Relaxed structures: R-3c Al2O3(01-12) on P63mc PbI2(0001) [4H polytype]

3 cells of Al2O3(01-12) on 4 of PbI2(0001), with [2-1-10] along [11-20]; the film is strained by +3.2% and −3.8% in the plane and +0.7% along its normal. The learned potential PET-MAD placed the film on the substrate, for up to three pairs of terminations. DFT then relaxed up to 6 Å on each side of the interface, with the rest of the substrate held and the rest of the film rigid, and the same atoms of each slab alone.

The interface (60 Al, 32 I, 90 O and 16 Pb atoms), relaxed in r2SCAN+rVV10:
198
Lattice="4.5697 0 0 0 15.8299 0 0 0 57.6" pbc="T T F"
I 4.567 2.634 6.831
I 2.283 6.591 6.831
I 4.567 10.549 6.831
I 2.283 14.507 6.831
Pb 2.284 1.314 8.716
Pb 4.569 5.272 8.716
Pb 2.284 9.229 8.716
Pb 4.569 13.187 8.716
I 2.281 3.953 10.593
I 4.566 7.91 10.593
I 2.281 11.868 10.593
I 4.566 15.825 10.593
I 2.285 1.319 13.922
I 0 5.277 13.922
I 2.285 9.234 13.922
I 0 13.192 13.922
Pb 0 2.638 15.804
Pb 2.285 6.596 15.804
Pb 0 10.553 15.804
Pb 2.285 14.511 15.804
I 0 0 17.685
I 2.285 3.957 17.685
I 0 7.915 17.685
I 2.285 11.872 17.685
I 0 2.638 20.983
I 2.285 6.596 20.983
I 0 10.553 20.983
I 2.285 14.511 20.983
Pb 2.285 1.319 22.865
Pb 0 5.277 22.865
Pb 2.285 9.234 22.865
Pb 0 13.192 22.865
I 0 0 24.746
I 2.285 3.957 24.746
I 0 7.915 24.746
I 2.285 11.872 24.746
I 2.319 1.264 28.023
I 2.375 9.143 27.969
I 0.049 5.3 28.103
I 0.198 13.239 28.098
Pb 0.096 10.506 29.799
Pb 0.076 2.605 29.867
Pb 2.356 6.597 30.01
Pb 2.448 14.521 30.015
I 2.379 11.772 31.647
I 2.291 3.911 31.709
I 0.259 0.021 31.913
I 0.055 7.952 31.893
O 2.277 2.076 34.699
O 3.093 4.716 34.723
O 2.272 7.345 34.702
O 3.081 9.998 34.697
O 2.265 12.64 34.724
O 3.074 15.262 34.711
Al 1.646 0.386 35.092
Al 3.704 3.022 35.126
Al 1.659 5.663 35.123
Al 3.707 8.301 35.075
Al 1.652 10.94 35.119
Al 3.699 13.579 35.129
O 0.132 1.45 35.657
O 0.66 4.085 35.663
O 0.137 6.725 35.663
O 0.654 9.369 35.651
O 0.128 12.004 35.661
O 0.647 14.643 35.668
Al 1.512 2.581 36.429
Al 3.852 5.232 36.431
Al 1.512 7.869 36.42
Al 3.843 10.494 36.423
Al 1.506 13.145 36.432
Al 3.841 15.783 36.428
O 3.109 8.662 36.846
O 2.245 0.746 36.852
O 3.106 3.378 36.862
O 2.255 6.023 36.861
O 2.25 11.294 36.859
O 3.102 13.938 36.866
O 0.826 7.777 38.147
O 4.532 10.413 38.147
O 4.531 15.693 38.15
O 0.824 2.498 38.151
O 4.536 5.138 38.151
O 0.822 13.052 38.152
Al 1.544 0.683 38.534
Al 3.813 3.322 38.537
Al 1.547 5.963 38.535
Al 3.812 8.598 38.529
Al 1.545 11.234 38.536
Al 3.812 13.876 38.539
O 2.406 9.724 39.249
O 2.952 1.81 39.251
O 2.406 4.449 39.252
O 2.954 7.088 39.251
O 2.951 12.364 39.253
O 2.405 15.003 39.253
Al 3.813 0.299 39.957
Al 1.545 2.937 39.956
Al 3.813 5.575 39.957
Al 1.545 8.214 39.956
Al 3.813 10.852 39.957
Al 1.545 13.49 39.956
O 0.832 1.118 40.312
O 4.525 3.758 40.312
O 0.832 6.395 40.312
O 4.525 9.034 40.312
O 0.832 11.671 40.312
O 4.525 14.311 40.312
O 3.117 0.223 41.665
O 2.241 2.86 41.664
O 3.117 5.5 41.665
O 2.241 8.137 41.664
O 3.117 10.776 41.665
O 2.241 13.414 41.664
Al 1.529 1.044 42.02
Al 3.829 3.682 42.02
Al 1.529 6.32 42.02
Al 3.829 8.958 42.02
Al 1.529 11.597 42.02
Al 3.829 14.235 42.02
O 0.121 2.172 42.736
O 0.667 4.81 42.736
O 0.121 7.448 42.736
O 0.667 10.086 42.736
O 0.121 12.725 42.736
O 0.667 15.363 42.736
Al 3.829 0.662 43.451
Al 1.528 3.301 43.452
Al 3.829 5.939 43.451
Al 1.528 8.577 43.452
Al 3.829 11.216 43.451
Al 1.528 13.854 43.452
O 2.24 1.483 43.807
O 3.117 4.12 43.807
O 2.24 6.76 43.807
O 3.117 9.397 43.807
O 2.24 12.036 43.807
O 3.117 14.673 43.807
O 4.526 0.586 45.159
O 0.832 3.225 45.159
O 4.526 5.862 45.159
O 0.832 8.501 45.159
O 4.526 11.139 45.159
O 0.832 13.778 45.159
Al 1.544 1.407 45.515
Al 3.813 4.046 45.515
Al 1.544 6.684 45.515
Al 3.813 9.322 45.515
Al 1.544 11.96 45.515
Al 3.813 14.599 45.515
O 2.952 2.535 46.231
O 2.406 5.173 46.23
O 2.952 7.812 46.231
O 2.406 10.45 46.23
O 2.952 13.088 46.231
O 2.406 15.727 46.23
Al 3.811 1.022 46.944
Al 1.546 3.661 46.944
Al 3.811 6.299 46.944
Al 1.546 8.938 46.944
Al 3.811 11.576 46.944
Al 1.546 14.214 46.944
O 0.822 1.848 47.323
O 4.535 4.486 47.323
O 0.822 7.125 47.323
O 4.535 9.762 47.323
O 0.822 12.401 47.323
O 4.535 15.039 47.323
O 3.103 0.962 48.618
O 2.255 3.601 48.617
O 3.103 6.239 48.618
O 2.255 8.878 48.617
O 3.103 11.515 48.618
O 2.255 14.154 48.617
Al 1.505 1.757 49.052
Al 3.852 4.395 49.052
Al 1.505 7.034 49.052
Al 3.852 9.671 49.052
Al 1.505 12.311 49.052
Al 3.852 14.948 49.052
O 0.654 0.26 49.823
O 0.134 2.898 49.822
O 0.654 5.537 49.823
O 0.134 8.174 49.822
O 0.654 10.813 49.823
O 0.134 13.451 49.822
Al 3.696 1.322 50.363
Al 1.663 3.961 50.363
Al 3.696 6.598 50.363
Al 1.663 9.238 50.363
Al 3.696 11.875 50.363
Al 1.663 14.514 50.363
O 2.274 2.277 50.774
O 3.084 4.915 50.775
O 2.274 7.553 50.774
O 3.084 10.192 50.775
O 2.274 12.83 50.774
O 3.084 15.469 50.775

The strained slab of R-3c Al2O3(01-12) alone (60 Al and 90 O atoms), relaxed in r2SCAN+rVV10:
150
Lattice="4.5697 0 0 0 15.8299 0 0 0 30.24" pbc="T T F"
O 2.275 2.07 7.087
O 3.085 4.709 7.086
O 2.275 7.348 7.086
O 3.085 9.986 7.086
O 2.274 12.624 7.086
O 3.085 15.262 7.086
Al 1.662 0.384 7.494
Al 3.698 3.022 7.494
Al 1.662 5.661 7.494
Al 3.698 8.299 7.494
Al 1.662 10.937 7.494
Al 3.698 13.576 7.494
O 0.134 1.448 8.041
O 0.656 4.087 8.041
O 0.135 6.725 8.041
O 0.656 9.363 8.041
O 0.135 12.002 8.04
O 0.656 14.64 8.04
Al 1.509 2.586 8.805
Al 3.851 5.224 8.805
Al 1.509 7.862 8.805
Al 3.851 10.501 8.804
Al 1.508 13.139 8.805
Al 3.851 15.777 8.805
O 2.254 0.74 9.24
O 3.106 3.378 9.24
O 2.254 6.017 9.24
O 3.106 8.655 9.24
O 2.254 11.293 9.24
O 3.106 13.932 9.24
O 0.825 2.496 10.53
O 4.535 5.135 10.53
O 0.825 7.773 10.53
O 4.535 10.412 10.53
O 0.825 13.05 10.531
O 4.535 15.688 10.53
Al 1.547 0.681 10.915
Al 3.813 3.32 10.915
Al 1.547 5.958 10.915
Al 3.813 8.597 10.915
Al 1.547 11.235 10.915
Al 3.813 13.873 10.915
O 2.954 1.809 11.633
O 2.407 4.447 11.633
O 2.954 7.086 11.633
O 2.406 9.724 11.633
O 2.954 12.362 11.633
O 2.406 15.001 11.633
Al 3.814 0.297 12.337
Al 1.546 2.935 12.336
Al 3.814 5.574 12.337
Al 1.546 8.212 12.336
Al 3.814 10.851 12.337
Al 1.546 13.489 12.336
O 0.834 1.117 12.692
O 4.527 3.756 12.692
O 0.834 6.393 12.692
O 4.527 9.033 12.692
O 0.834 11.67 12.692
O 4.527 14.309 12.692
O 3.118 0.221 14.044
O 2.242 2.859 14.044
O 3.118 5.498 14.044
O 2.242 8.136 14.044
O 3.118 10.775 14.044
O 2.242 13.412 14.044
Al 1.53 1.042 14.4
Al 3.83 3.68 14.4
Al 1.53 6.319 14.4
Al 3.83 8.957 14.4
Al 1.53 11.595 14.4
Al 3.83 14.233 14.4
O 0.123 2.17 15.115
O 0.668 4.808 15.116
O 0.123 7.447 15.115
O 0.668 10.085 15.116
O 0.123 12.723 15.115
O 0.668 15.362 15.116
Al 3.831 0.661 15.831
Al 1.53 3.299 15.831
Al 3.831 5.937 15.831
Al 1.53 8.576 15.831
Al 3.831 11.214 15.831
Al 1.53 13.852 15.831
O 2.242 1.481 16.186
O 3.118 4.119 16.186
O 2.242 6.758 16.186
O 3.118 9.395 16.186
O 2.242 12.034 16.186
O 3.118 14.672 16.186
O 4.527 0.584 17.539
O 0.833 3.223 17.539
O 4.527 5.861 17.539
O 0.833 8.5 17.539
O 4.527 11.137 17.539
O 0.833 13.776 17.539
Al 1.545 1.405 17.894
Al 3.815 4.044 17.894
Al 1.545 6.682 17.894
Al 3.815 9.321 17.894
Al 1.545 11.959 17.894
Al 3.815 14.597 17.894
O 2.953 2.534 18.611
O 2.408 5.172 18.61
O 2.953 7.81 18.611
O 2.408 10.449 18.61
O 2.953 13.087 18.611
O 2.408 15.725 18.61
Al 3.813 1.021 19.324
Al 1.548 3.659 19.324
Al 3.813 6.297 19.324
Al 1.548 8.936 19.324
Al 3.813 11.574 19.324
Al 1.548 14.213 19.324
O 0.824 1.846 19.702
O 4.537 4.484 19.703
O 0.824 7.123 19.702
O 4.537 9.761 19.703
O 0.824 12.4 19.702
O 4.537 15.037 19.703
O 3.104 0.96 20.998
O 2.256 3.599 20.996
O 3.104 6.237 20.998
O 2.256 8.876 20.996
O 3.104 11.514 20.998
O 2.256 14.153 20.996
Al 1.507 1.756 21.432
Al 3.853 4.393 21.432
Al 1.507 7.032 21.432
Al 3.853 9.67 21.432
Al 1.507 12.309 21.432
Al 3.853 14.946 21.432
O 0.655 0.258 22.203
O 0.135 2.896 22.202
O 0.655 5.535 22.203
O 0.135 8.173 22.202
O 0.655 10.811 22.203
O 0.135 13.449 22.202
Al 3.697 1.32 22.743
Al 1.664 3.959 22.743
Al 3.697 6.597 22.743
Al 1.664 9.236 22.743
Al 3.697 11.874 22.743
Al 1.664 14.513 22.743
O 2.275 2.275 23.154
O 3.085 4.914 23.154
O 2.275 7.552 23.154
O 3.085 10.19 23.154
O 2.275 12.828 23.154
O 3.085 15.467 23.154
